Relaxed point defects in Ag2MgSiSe4 (Pmn21)

Each is one defect in a periodic cell, named by the atoms that it adds and removes. Nearby atoms may have rearranged, and its site needn't be the most stable one. Unless it was free, the lattice is the bulk crystal's, which may come from another functional.

One Se vacancy (Ag12Mg6Se23Si6, charge +2), relaxed in r2SCAN+rVV10:
47
Lattice="0 7.296 -6.8254 7.9261 0 -6.8254 -7.9261 -7.296 -6.8254" pbc="T T T"
Se -0.108 -2.145 -18.317
Se 2.107 1.225 -17.961
Ag -2.384 -1.393 -16.97
Se 3.781 2.219 -14.925
Se -0.059 -4.329 -14.768
Se 0.463 2.953 -14.796
Se 1.825 -1.17 -14.465
Se -1.841 -0.974 -14.435
Mg -3.869 -2.481 -13.805
Si -0.064 -2.278 -13.809
Mg 5.159 3.944 -13.669
Ag -1.57 1.719 -13.617
Ag 1.72 1.171 -13.234
Se 0.005 -2.383 -11.521
Se 3.871 4.328 -11.433
Se -4.068 -2.863 -11.24
Se -2.17 -6.149 -11.056
Ag 2.34 -1.308 -11.076
Se -2.04 1.186 -11.064
Se 5.816 1.253 -11.01
Se 2.003 1.203 -10.675
Mg -0.068 -4.748 -10.547
Si -3.991 -4.954 -10.375
Ag -2.125 -1.352 -10.375
Si -3.951 2.288 -10.381
Si 3.941 2.372 -10.277
Mg -0.095 2.725 -10.254
Ag -5.891 -1.266 -10.223
Ag 2.443 6.08 -10.181
Se -3.908 -5.108 -8.09
Se 4.005 2.475 -8.011
Se -2.107 -1.502 -7.744
Se 6.078 -1.082 -7.669
Se -0.305 2.972 -7.659
Se 1.929 6.169 -7.645
Mg -4.253 -2.838 -6.993
Si 0.034 5.146 -6.95
Ag -6.147 -5.815 -6.863
Ag 6.124 1.422 -6.759
Si -0.785 -2.992 -6.717
Ag -2.469 0.821 -6.678
Ag 1.866 1.973 -6.664
Se 0.188 -2.388 -4.805
Se -3.657 -2.931 -4.442
Se 2.028 1.233 -4.226
Mg -0.008 2.784 -3.704
Ag -1.735 -1.288 -3.408

One Se vacancy (Ag12Mg6Se23Si6, charge -2), relaxed in r2SCAN+rVV10:
47
Lattice="0 7.296 -6.8254 7.9261 0 -6.8254 -7.9261 -7.296 -6.8254" pbc="T T T"
Se 2.044 1.189 -17.868
Ag -2.207 -1.356 -17.128
Se 3.908 2.376 -14.922
Se -0.02 -4.414 -14.738
Se 1.843 -1.184 -14.491
Se -1.852 -1.137 -14.507
Mg 3.915 4.871 -14.126
Mg -3.899 -2.636 -13.875
Si -0.02 -2.326 -13.799
Ag -1.587 1.532 -13.707
Ag 1.666 1.382 -13.601
Se 0.114 -2.258 -11.535
Se 3.833 4.462 -11.406
Se -3.918 -2.88 -11.275
Se 3.666 -2.87 -11.256
Se -2.023 -6.063 -11.092
Se -2.142 1.219 -11.109
Se 2.083 1.144 -11.007
Se 5.774 1.219 -11.047
Si -3.948 -4.996 -10.444
Mg 0.018 -4.537 -10.378
Si -4.009 2.359 -10.373
Si 3.917 2.419 -10.387
Mg -0.032 2.562 -10.265
Ag 1.917 5.978 -10.265
Ag -5.801 -1.355 -10.241
Ag -1.981 -1.345 -10.2
Ag 2.879 -0.9 -9.32
Se -3.931 -5.023 -8.144
Se 3.781 2.367 -8.116
Se 0.146 -4.047 -7.843
Se 0.22 2.763 -7.687
Se 6.214 -1.203 -7.602
Se -2.124 -1.142 -7.609
Se 1.953 6.101 -7.627
Mg -4.049 -2.695 -7.017
Ag -1.876 1.435 -6.85
Ag 5.92 1.411 -6.906
Si 0.106 4.899 -6.946
Ag -6.082 -5.916 -6.817
Si -0.032 -1.884 -6.79
Ag 1.989 -0.445 -6.849
Se 0.004 4.931 -4.645
Se -0.238 -2.431 -4.501
Se 2.158 1.172 -4.477
Mg 0.034 2.56 -3.726
Ag -2.346 -1.388 -3.32

One Se vacancy (Ag12Mg6Se23Si6, charge +1, atomic moments summing to 0.6 μB), loosely relaxed in r2SCAN+rVV10:
47
Lattice="0 7.296 -6.8254 7.9261 0 -6.8254 -7.9261 -7.296 -6.8254" pbc="T T T"
Se -0.061 -2.175 -18.304
Ag -2.357 -1.387 -16.996
Se 3.786 2.2 -14.926
Se 0.531 3.209 -14.858
Se -0.018 -4.356 -14.782
Se -1.832 -1.02 -14.46
Se 1.841 -1.159 -14.39
Mg -3.862 -2.514 -13.829
Si -0.048 -2.306 -13.812
Mg 5.176 3.914 -13.698
Ag -1.512 1.669 -13.641
Ag 1.509 1.32 -13.361
Se -0.074 -2.444 -11.534
Se 3.926 4.308 -11.448
Se -4.106 -2.868 -11.267
Se -2.161 -6.14 -11.077
Se -5.804 1.212 -11.135
Ag 2.203 -1.333 -10.956
Se -2.018 1.189 -11.041
Se 5.818 1.18 -10.97
Se 1.989 1.219 -10.791
Mg -0.048 -4.773 -10.451
Si -3.984 -4.947 -10.379
Ag -2.179 -1.348 -10.36
Si -3.932 2.283 -10.373
Si 3.942 2.338 -10.319
Mg -0.083 2.797 -10.306
Ag 2.399 6.017 -10.213
Ag -5.877 -1.251 -10.143
Se -3.872 -5.05 -8.102
Se 3.967 2.442 -8.042
Se -2.038 -1.411 -7.755
Se -0.285 2.982 -7.678
Se 1.951 6.166 -7.656
Se 6.093 -1.084 -7.635
Mg -4.118 -2.745 -6.99
Ag -6.077 -5.818 -6.867
Si 0.06 5.141 -6.94
Ag 6.107 1.454 -6.788
Si -0.967 -3.096 -6.621
Ag -2.479 0.849 -6.641
Ag 1.848 1.948 -6.646
Se 0.218 -2.323 -4.81
Se -3.748 -2.899 -4.379
Se 2.047 1.21 -4.216
Mg -0.017 2.739 -3.717
Ag -1.723 -1.416 -3.358

One Se vacancy (Ag12Mg6Se23Si6, charge -1, atomic moments summing to 0.5 μB), relaxed in r2SCAN+rVV10:
47
Lattice="0 7.296 -6.8254 7.9261 0 -6.8254 -7.9261 -7.296 -6.8254" pbc="T T T"
Se 2.063 1.212 -17.855
Ag -2.194 -1.347 -17.094
Se 3.925 2.379 -14.887
Se -0.006 -4.42 -14.735
Se 0.147 3.146 -14.671
Se -1.871 -1.169 -14.488
Se 1.851 -1.197 -14.518
Mg 3.952 4.809 -14.015
Mg -3.941 -2.676 -13.878
Si -0.013 -2.334 -13.797
Ag -1.67 1.478 -13.71
Ag 1.715 1.317 -13.596
Se 0.131 -2.246 -11.533
Se 7.898 4.948 -11.491
Se -3.918 -2.857 -11.28
Se 3.831 4.443 -11.345
Se 3.673 -2.824 -11.205
Se -2.04 -6.065 -11.09
Se 5.769 1.225 -11.073
Se -2.135 1.263 -11.094
Se 2.06 1.12 -10.996
Si -3.945 -4.967 -10.438
Mg 0.007 -4.541 -10.425
Si 3.902 2.373 -10.374
Ag -5.822 -1.35 -10.274
Si -4.003 2.38 -10.342
Mg -0.022 2.615 -10.304
Ag -1.982 -1.323 -10.243
Ag 1.953 6.014 -10.245
Ag 2.786 -0.961 -9.338
Se -3.944 -4.974 -8.138
Se 3.744 2.286 -8.096
Se 0.206 2.802 -7.731
Se -1.986 -1.154 -7.632
Se 6.159 -1.164 -7.621
Se 1.915 6.108 -7.625
Mg -4.008 -2.645 -6.999
Si 0.058 4.918 -6.96
Si 0.032 -2.03 -6.863
Ag -1.829 1.407 -6.879
Ag 5.93 1.464 -6.889
Ag -6.062 -5.919 -6.801
Ag 1.951 -0.411 -6.817
Se -0.188 -2.362 -4.569
Se 2.149 1.196 -4.462
Mg 0.018 2.584 -3.712
Ag -2.336 -1.334 -3.355

One Ag vacancy (Ag11Mg6Se24Si6, charge -1), relaxed in r2SCAN+rVV10:
47
Lattice="0 7.296 -6.8254 7.9261 0 -6.8254 -7.9261 -7.296 -6.8254" pbc="T T T"
Ag -2.068 -1.33 -17.054
Se 3.937 2.353 -14.927
Se -0.051 2.83 -14.695
Se 0.257 -4.478 -14.554
Se -1.865 -1.224 -14.455
Se 1.871 -1.187 -14.449
Mg -3.992 -2.625 -13.827
Si 0.01 -2.377 -13.788
Mg 3.999 4.663 -13.843
Ag -2.041 1.39 -13.668
Ag 1.829 1.352 -13.617
Se -0.027 -2.327 -11.492
Se -5.773 1.272 -11.291
Se -4.024 -2.873 -11.228
Se 3.936 4.442 -11.245
Se -2.094 -6.077 -11.052
Se -2.091 1.222 -11.051
Se 2.118 1.211 -11.026
Se 5.857 1.219 -11.03
Mg 0.068 -4.687 -10.496
Si -3.998 2.344 -10.395
Mg 0.003 2.639 -10.433
Si -3.971 -4.958 -10.325
Si 3.986 2.36 -10.349
Ag 2.1 -1.352 -10.239
Ag -2.144 -1.32 -10.232
Ag -5.848 -1.145 -10.24
Ag 2.092 5.984 -10.099
Se -4.187 -5.069 -8.074
Se 4.007 2.334 -8.067
Se -0.022 2.847 -7.846
Se -1.89 -1.254 -7.631
Se 1.863 -1.241 -7.647
Se 6.104 -1.203 -7.584
Se 1.871 6.16 -7.531
Mg -3.996 -2.737 -7.05
Si -0.005 -2.383 -6.962
Si 0.063 4.934 -6.926
Ag -1.905 1.307 -6.803
Ag 1.865 1.335 -6.837
Ag 6.19 1.42 -6.831
Se 0.028 -2.346 -4.678
Se 0.025 4.889 -4.637
Se -3.923 -2.845 -4.438
Se 2.105 1.182 -4.262
Mg 0.045 2.61 -3.474
Ag -2.066 -1.329 -3.346

One Mg vacancy (Ag12Mg5Se24Si6, charge -2), relaxed in r2SCAN+rVV10:
47
Lattice="0 7.296 -6.8254 7.9261 0 -6.8254 -7.9261 -7.296 -6.8254" pbc="T T T"
Se -0.015 -2.305 -18.302
Se 2.026 1.295 -17.802
Ag -2.188 -1.226 -17.046
Se 3.934 2.312 -14.908
Se 0.026 2.953 -14.901
Se -0.001 -4.427 -14.72
Se -1.83 -1.185 -14.434
Se 1.873 -1.208 -14.413
Mg 3.975 4.646 -13.9
Mg -3.9 -2.609 -13.765
Si 0.014 -2.371 -13.696
Ag -1.668 1.449 -13.642
Ag 1.66 1.402 -13.638
Se -0.014 -2.743 -11.506
Se 3.957 4.413 -11.289
Se -3.992 -2.859 -11.191
Se -2.069 1.192 -11.056
Se -2.076 -6.036 -11
Se 2.093 1.171 -11.046
Se 5.814 1.199 -11.042
Mg -0.002 2.629 -10.464
Si -3.936 -4.986 -10.358
Si -3.997 2.298 -10.39
Si 3.943 2.345 -10.363
Ag -1.89 -1.385 -10.295
Ag 1.879 -1.431 -10.287
Ag -5.78 -1.189 -10.218
Ag 2.142 5.996 -10.185
Se -3.959 -5.002 -8.06
Se 3.946 2.377 -8.081
Se -0.009 2.875 -7.851
Se 1.88 -1.2 -7.651
Se -1.847 -1.224 -7.65
Se 6.084 -1.185 -7.625
Se 1.889 6.091 -7.594
Mg -3.953 -2.666 -7.015
Si 0.022 -2.411 -6.975
Si 0.016 4.953 -6.925
Ag -1.891 1.306 -6.822
Ag 1.843 1.326 -6.787
Ag -6.07 -5.896 -6.708
Ag 6.05 1.403 -6.729
Se 0.044 -2.341 -4.675
Se -3.954 -2.87 -4.415
Se 2.046 1.232 -4.195
Mg -0.031 2.671 -3.611
Ag -2.074 -1.362 -3.386

One Si vacancy (Ag12Mg6Se24Si5, charge -4), relaxed in r2SCAN+rVV10:
47
Lattice="0 7.296 -6.8254 7.9261 0 -6.8254 -7.9261 -7.296 -6.8254" pbc="T T T"
Ag -2.115 -1.351 -17.028
Se 3.88 2.421 -14.955
Se -0.036 -4.468 -14.714
Se 1.912 -1.303 -14.418
Se -1.825 -1.219 -14.435
Se 6.092 6.069 -14.351
Mg 3.84 4.772 -13.924
Mg -3.912 -2.621 -13.848
Ag 1.547 1.305 -13.812
Si 0.03 -2.402 -13.728
Ag -1.491 1.38 -13.69
Se 0.011 -2.413 -11.479
Se -7.877 -2.387 -11.399
Se -3.956 -2.914 -11.288
Se 3.92 4.501 -11.276
Se -2.122 -6.117 -11.1
Se -5.791 1.206 -11.101
Se -2.074 1.276 -11.09
Se 2.059 1.309 -11.138
Se 5.758 1.153 -11.042
Si -3.939 2.409 -10.394
Si 3.935 2.401 -10.436
Mg -0.011 2.873 -10.391
Si -3.983 -4.982 -10.346
Mg 0.007 -4.747 -10.269
Ag -5.733 -1.285 -10.177
Ag -2.175 -1.258 -10.161
Ag 2.252 -1.196 -10.127
Ag 1.766 5.774 -10.04
Se -3.877 -4.994 -8.08
Se 3.909 2.437 -8.14
Se 0.018 -4.188 -7.905
Se -1.807 -1.248 -7.674
Se -0.058 2.816 -7.712
Se 1.907 -1.172 -7.637
Se 1.898 6.09 -7.497
Mg -3.743 -2.593 -7.085
Ag -6.018 -5.867 -6.85
Ag -2.107 1.141 -6.879
Ag 5.949 1.346 -6.867
Si 0.02 4.903 -6.868
Ag 1.879 1.225 -6.831
Se -0.013 -2.301 -4.798
Se -3.98 -2.833 -4.492
Se 2.105 1.139 -4.174
Mg -0.039 2.528 -3.666
Ag -1.853 -1.529 -3.259

One Si vacancy (Ag12Mg6Se24Si5, charge -3, atomic moments summing to 0.7 μB), relaxed in r2SCAN+rVV10:
47
Lattice="0 7.296 -6.8254 7.9261 0 -6.8254 -7.9261 -7.296 -6.8254" pbc="T T T"
Ag -2.103 -1.352 -17.059
Se 3.87 2.362 -14.948
Se -0.006 -4.473 -14.706
Se -1.848 -1.222 -14.458
Se 1.897 -1.273 -14.413
Se 6.073 6.049 -14.33
Mg -3.917 -2.697 -13.881
Ag 1.486 1.33 -13.94
Si 0.011 -2.39 -13.758
Mg 3.876 4.673 -13.846
Ag -1.447 1.424 -13.725
Se -0.064 -2.387 -11.502
Se -7.869 -2.407 -11.386
Se -3.974 -2.92 -11.308
Se 2.048 1.3 -11.185
Se 3.899 4.471 -11.211
Se -2.056 -6.099 -11.078
Se -5.77 1.23 -11.109
Se -2.047 1.315 -11.107
Se 5.77 1.137 -11.021
Si 3.923 2.35 -10.413
Si -3.921 2.427 -10.398
Mg 0.017 2.903 -10.409
Si -3.927 -4.975 -10.349
Mg 0.066 -4.69 -10.282
Ag -5.728 -1.268 -10.178
Ag -2.25 -1.232 -10.166
Ag 2.049 -1.209 -10.245
Ag 1.724 5.784 -9.99
Se -3.804 -4.962 -8.07
Se 3.835 2.298 -8.105
Se 0.046 -4.021 -7.894
Se 1.902 -1.284 -7.709
Se -1.829 -1.208 -7.69
Se -0.052 2.816 -7.735
Se 1.903 6.075 -7.464
Mg -3.753 -2.555 -7.034
Ag -5.956 -5.861 -6.866
Ag 5.975 1.356 -6.862
Ag 1.758 1.118 -6.761
Ag -2.073 1.174 -6.836
Si 0.018 4.894 -6.849
Se 0.018 -2.264 -4.826
Se -3.961 -2.782 -4.427
Se 2.15 1.112 -4.139
Mg -0.014 2.51 -3.655
Ag -1.789 -1.495 -3.247

One interstitial Se atom (Ag12Mg6Se25Si6, charge -2), loosely relaxed in r2SCAN+rVV10:
49
Lattice="0 7.296 -6.8254 7.9261 0 -6.8254 -7.9261 -7.296 -6.8254" pbc="T T T"
Se 2.25 1.079 -17.443
Ag -1.766 -1.122 -16.903
Se -0.924 -3.806 -15.213
Se -0.122 2.842 -14.769
Se 4.063 2.521 -14.677
Se 1.897 -1.097 -14.401
Se -1.772 -0.799 -14.325
Mg -3.389 -2.785 -14.228
Si 0.081 -2.337 -13.661
Ag 1.837 1.476 -13.743
Mg 3.998 4.834 -13.695
Ag -2.233 1.674 -13.539
Se 1.398 -4.178 -12.91
Se -3.941 -2.967 -11.619
Se -7.744 -2.377 -11.52
Se -0.315 -1.875 -11.357
Se -1.865 -6.01 -11.203
Se 2.174 1.199 -11.145
Se 4.247 4.421 -11.135
Se 5.915 1.14 -11.023
Se -2.111 1.294 -10.95
Si -3.783 -4.957 -10.572
Mg 0.222 -4.375 -10.62
Mg 0.084 2.566 -10.447
Ag 2.193 5.862 -10.407
Si 4.021 2.282 -10.34
Ag 1.957 -1.391 -10.232
Ag -5.505 -1.521 -10.098
Ag -2.566 -1.266 -10.104
Si -3.939 2.394 -10.131
Se -4.158 -4.92 -8.347
Se 3.838 2.107 -8.087
Se -0.145 2.833 -7.881
Se 2.046 5.81 -7.784
Se 1.784 -1.231 -7.63
Se -2.056 -1.382 -7.536
Se 6.201 -1.168 -7.541
Ag -6.404 -6.401 -7.187
Si -0.08 -2.418 -6.989
Ag 6.475 1.395 -6.979
Si 0.128 4.888 -6.957
Mg -4.272 -2.84 -6.771
Ag -1.885 1.118 -6.776
Ag 1.624 1.314 -6.831
Se 0.03 -2.427 -4.698
Se 2.23 1.112 -4.325
Se -3.902 -2.784 -4.171
Mg 0.15 2.557 -3.688
Ag -1.934 -1.345 -3.285

One interstitial Se atom (Ag12Mg6Se25Si6, charge -1, atomic moments summing to 0.7 μB), loosely relaxed in r2SCAN+rVV10:
49
Lattice="0 7.296 -6.8254 7.9261 0 -6.8254 -7.9261 -7.296 -6.8254" pbc="T T T"
Se 2.245 1.063 -17.569
Ag -1.758 -1.276 -16.845
Se -0.881 -3.734 -15.267
Se -0.094 2.855 -14.776
Se 4.035 2.519 -14.734
Se 1.866 -1.041 -14.407
Se -1.848 -0.829 -14.284
Mg -3.523 -2.793 -14.132
Ag -1.321 -5.863 -13.813
Si 0.044 -2.264 -13.678
Ag 1.847 1.515 -13.681
Mg 3.987 4.833 -13.729
Ag -2.105 1.678 -13.504
Se 1.306 -4.13 -12.935
Se -3.914 -3.005 -11.521
Se -7.707 -2.337 -11.535
Se -0.289 -1.917 -11.35
Se -1.926 -6.119 -11.174
Se 4.228 4.405 -11.162
Se 2.164 1.212 -11.104
Se 5.906 1.122 -11.046
Se -2.083 1.283 -10.937
Mg 0.137 -4.474 -10.613
Si -3.823 -5.026 -10.522
Mg 0.084 2.598 -10.417
Ag 2.179 5.817 -10.397
Si 4.037 2.275 -10.34
Ag 1.992 -1.355 -10.222
Si -3.95 2.376 -10.183
Ag -5.475 -1.489 -10.086
Ag -2.521 -1.248 -10.107
Se -4.105 -4.984 -8.265
Se 3.921 2.082 -8.069
Se -0.113 2.83 -7.846
Se 2.041 5.836 -7.783
Se 1.777 -1.214 -7.627
Se -2.055 -1.367 -7.541
Se 6.201 -1.14 -7.55
Ag -6.346 -6.323 -7.258
Si -0.081 -2.402 -6.986
Si 0.115 4.906 -6.969
Mg -4.285 -2.791 -6.829
Ag -1.916 1.15 -6.809
Ag 1.709 1.336 -6.816
Se 0.004 -2.414 -4.699
Se 2.194 1.088 -4.28
Se -3.926 -2.81 -4.233
Mg 0.115 2.574 -3.787
Ag -1.984 -1.367 -3.282

One interstitial Mg atom (Ag12Mg7Se24Si6, charge +2), relaxed in r2SCAN+rVV10:
49
Lattice="0 7.296 -6.8254 7.9261 0 -6.8254 -7.9261 -7.296 -6.8254" pbc="T T T"
Se 0.03 -2.237 -18.246
Se 2.149 1.245 -17.899
Ag -2.188 -1.403 -16.98
Se 4.07 2.353 -14.898
Se -0.275 -4.287 -14.684
Se 0.128 2.908 -14.742
Se 1.802 -1.173 -14.522
Se -2.01 -1.115 -14.371
Mg -3.909 -2.941 -14.015
Mg 4.053 4.688 -13.81
Si -0.05 -2.248 -13.72
Ag 1.943 1.348 -13.683
Ag -1.839 1.625 -13.731
Mg -4.008 0.086 -12.787
Se 0.01 -2.257 -11.462
Se -3.913 -2.941 -11.359
Se 3.927 4.373 -11.221
Se 2.105 1.144 -11.121
Se -2.137 1.22 -11.119
Se 5.864 1.194 -11.105
Se -2.147 -6.14 -10.933
Mg -0.108 -4.603 -10.488
Mg 0.115 2.648 -10.479
Si 3.969 2.257 -10.396
Si -4.014 -4.976 -10.324
Ag -5.65 -1.329 -10.279
Si -3.932 2.466 -10.32
Ag -2.174 -1.33 -10.201
Ag 2.12 5.97 -10.179
Ag 2.114 -1.309 -10.125
Se 3.874 2.055 -8.124
Se -4.093 -4.864 -8.009
Se 0.122 2.995 -7.887
Se -1.815 -1.173 -7.644
Se 1.928 -1.188 -7.568
Se 6.157 -1.147 -7.612
Se 2.025 6.135 -7.54
Mg -3.964 -2.49 -6.983
Ag -6.365 -5.761 -6.853
Si 0.054 -2.324 -6.949
Si 0.057 5.016 -6.865
Ag -1.652 1.382 -6.845
Ag 1.684 1.307 -6.685
Ag 5.993 1.331 -6.676
Se 0.005 -2.342 -4.671
Se -3.955 -2.783 -4.407
Se 2.029 1.215 -4.12
Mg -0.061 2.7 -3.622
Ag -2.047 -1.294 -3.358

One interstitial Mg atom (Ag12Mg7Se24Si6, charge +1, atomic moments summing to 0.5 μB), loosely relaxed in r2SCAN+rVV10:
49
Lattice="0 7.296 -6.8254 7.9261 0 -6.8254 -7.9261 -7.296 -6.8254" pbc="T T T"
Se 0.002 -2.301 -18.303
Se 2.118 1.275 -17.804
Ag -2.144 -1.331 -17.068
Se 4.044 2.364 -14.847
Se -0.144 -4.349 -14.689
Se 0.102 2.895 -14.722
Se 1.925 -1.229 -14.459
Se -1.85 -1.106 -14.486
Mg -3.901 -2.754 -14.075
Si 0.013 -2.283 -13.775
Mg 3.994 4.7 -13.8
Ag 1.908 1.316 -13.673
Ag -1.799 1.514 -13.661
Mg -3.993 -0.064 -12.588
Se -3.957 -2.714 -11.458
Se 0.001 -2.257 -11.501
Se 3.93 4.403 -11.22
Se 2.109 1.168 -11.103
Se 5.854 1.204 -11.071
Se -2.13 -6.068 -11.001
Se -2.108 1.257 -11.032
Mg -0.101 -4.578 -10.479
Mg 0.11 2.67 -10.478
Si 3.967 2.295 -10.379
Si -3.995 -4.867 -10.338
Si -3.939 2.473 -10.271
Ag -5.79 -1.326 -10.209
Ag -2.149 -1.317 -10.195
Ag 2.08 -1.314 -10.152
Ag 2.101 6.002 -10.212
Se 3.88 2.19 -8.104
Se -4.042 -5.041 -7.987
Se 0.028 2.949 -7.908
Se -1.856 -1.231 -7.634
Se 1.893 -1.171 -7.594
Se 6.076 -1.158 -7.603
Se 1.899 6.147 -7.615
Mg -3.925 -2.688 -6.978
Si 0.037 -2.332 -6.955
Si 0.007 4.992 -6.924
Ag -6.279 -5.84 -6.765
Ag -1.703 1.317 -6.812
Ag 1.681 1.351 -6.721
Ag 6.014 1.362 -6.74
Se -0.002 -2.326 -4.679
Se -3.958 -2.788 -4.387
Se 2.074 1.231 -4.178
Mg -0.013 2.661 -3.63
Ag -2.047 -1.295 -3.349

One interstitial Si atom (Ag12Mg6Se24Si7, charge +4), loosely relaxed in r2SCAN+rVV10:
49
Lattice="0 7.296 -6.8254 7.9261 0 -6.8254 -7.9261 -7.296 -6.8254" pbc="T T T"
Se 0.082 -2.134 -18.287
Se 2.107 1.324 -17.685
Ag -2.157 -1.569 -16.998
Se 4.105 2.182 -14.876
Se 0.113 2.932 -14.82
Se -0.145 -4.574 -14.687
Se 1.861 -1.303 -14.506
Se -1.879 -1.209 -14.433
Mg -4.049 -2.628 -14.057
Si -0.063 -2.434 -13.95
Ag 1.853 1.272 -13.761
Mg 4.018 4.553 -13.765
Ag -1.656 1.365 -13.714
Si 1.969 -3.962 -11.98
Se 0.192 -2.547 -11.564
Se -3.739 -3.075 -11.412
Se 2.096 1.114 -11.182
Se 3.78 4.426 -11.204
Se -2.286 -6.335 -11.064
Se -1.98 1.047 -11.143
Se 5.773 1.269 -11.127
Si -4.134 -5.168 -10.452
Mg 0.086 2.548 -10.466
Si 3.882 2.321 -10.389
Si -3.714 2.195 -10.29
Ag 1.869 5.961 -10.214
Mg -1.349 -4.172 -10.076
Ag -5.586 -1.834 -10.138
Ag -2.464 -1.341 -10.046
Ag 2.251 -1.205 -10.027
Se -3.851 -4.961 -8.162
Se 3.79 2.278 -8.106
Se 0.145 3.089 -7.924
Se 5.997 -1.193 -7.587
Se -1.731 -1.059 -7.631
Se 1.866 6.313 -7.628
Se 1.959 -1.24 -7.49
Mg -3.793 -2.552 -7.294
Si 0.045 -2.351 -6.949
Si 0.017 5.124 -6.922
Ag -5.993 -5.793 -6.774
Ag 1.633 1.304 -6.794
Ag 5.828 1.339 -6.788
Ag -1.554 1.551 -6.795
Se -0.168 -2.449 -4.679
Se -3.934 -2.965 -4.53
Se 1.838 1.208 -4.201
Mg -0.162 2.788 -3.69
Ag -1.907 -1.116 -3.306

One interstitial Si atom (Ag12Mg6Se24Si7, charge +2), loosely relaxed in r2SCAN+rVV10:
49
Lattice="0 7.296 -6.8254 7.9261 0 -6.8254 -7.9261 -7.296 -6.8254" pbc="T T T"
Se 2.056 1.306 -17.774
Ag -2.065 -1.385 -17.122
Se 4.049 2.407 -14.88
Se 0.05 2.859 -14.701
Se 0.155 -4.426 -14.57
Se -1.878 -1.266 -14.492
Se 1.849 -1.115 -14.451
Mg -4.035 -2.779 -13.991
Ag -1.871 1.357 -13.832
Mg 3.984 4.714 -13.761
Si 0.054 -2.328 -13.721
Ag 1.947 1.431 -13.624
Si -3.654 -0.037 -12.52
Se -7.831 -2.309 -11.457
Se -0.114 -2.182 -11.456
Se -4.064 -2.973 -11.368
Se 3.909 4.415 -11.177
Se 2.167 1.162 -11.077
Se 5.914 1.233 -11.055
Se -2.146 1.352 -11.1
Se -2.1 -6.126 -11.025
Mg -0.152 -4.521 -10.455
Si -3.984 -5.037 -10.377
Ag -2.442 -1.192 -10.373
Si 4.024 2.297 -10.357
Mg 0.445 2.894 -10.382
Si -4.032 2.528 -10.288
Ag 1.883 5.843 -10.326
Ag -5.667 -1.247 -10.199
Ag 1.995 -1.333 -10.127
Se -3.98 -4.817 -8.097
Se 3.947 2.174 -8.08
Se -0.025 2.905 -7.865
Se -1.862 -1.2 -7.805
Se 1.842 6.064 -7.729
Se 1.86 -1.202 -7.572
Se 6.064 -1.139 -7.523
Mg -3.964 -2.489 -7.013
Si -0.026 -2.336 -7
Si -0.014 4.97 -6.911
Ag -1.788 1.254 -6.804
Ag 6.131 1.451 -6.779
Ag -5.857 -6.065 -6.727
Ag 1.739 1.353 -6.742
Se -0.262 -2.301 -4.735
Se -4.032 -2.75 -4.425
Se 2.07 1.137 -4.171
Mg 0.044 2.671 -3.538
Ag -2.238 -1.219 -3.238

One interstitial Si atom (Ag12Mg6Se24Si7, charge +3, atomic moments summing to 0.7 μB), loosely relaxed in r2SCAN+rVV10:
49
Lattice="0 7.296 -6.8254 7.9261 0 -6.8254 -7.9261 -7.296 -6.8254" pbc="T T T"
Se 2.057 1.386 -17.714
Ag -2.122 -1.55 -17.003
Se 4.094 2.209 -14.853
Se 0.102 2.919 -14.833
Se -0.158 -4.529 -14.704
Se 1.869 -1.287 -14.487
Se -1.886 -1.189 -14.441
Mg -4.016 -2.663 -14.059
Si -0.068 -2.409 -13.928
Ag 1.86 1.291 -13.765
Mg 4.023 4.571 -13.788
Ag -1.656 1.371 -13.69
Si 1.995 -3.886 -12.09
Se 0.147 -2.492 -11.556
Se -7.828 -2.168 -11.471
Se -3.76 -3.068 -11.412
Se 2.085 1.132 -11.183
Se 3.829 4.422 -11.221
Se -2.272 -6.317 -11.084
Se -2.049 1.07 -11.129
Se 5.778 1.258 -11.125
Si -4.125 -5.16 -10.455
Si 3.888 2.319 -10.394
Mg 0.04 2.518 -10.45
Si -3.795 2.229 -10.27
Ag 1.906 5.923 -10.201
Mg -1.356 -4.142 -10.095
Ag -5.581 -1.762 -10.133
Ag -2.452 -1.326 -10.055
Ag 2.178 -1.209 -10.062
Se -3.832 -4.944 -8.181
Se 3.797 2.257 -8.121
Se 0.141 3.037 -7.916
Se 6.03 -1.201 -7.592
Se -1.767 -1.113 -7.609
Se 1.892 6.243 -7.622
Se 1.941 -1.246 -7.515
Mg -3.838 -2.591 -7.163
Ag -6.001 -5.823 -6.866
Si 0.042 -2.374 -6.949
Si 0.036 5.076 -6.933
Ag 1.654 1.278 -6.756
Ag 5.848 1.331 -6.803
Ag -1.568 1.488 -6.803
Se -0.117 -2.479 -4.68
Se -3.891 -2.907 -4.41
Se 1.847 1.187 -4.175
Mg -0.157 2.776 -3.679
Ag -1.848 -1.122 -3.312
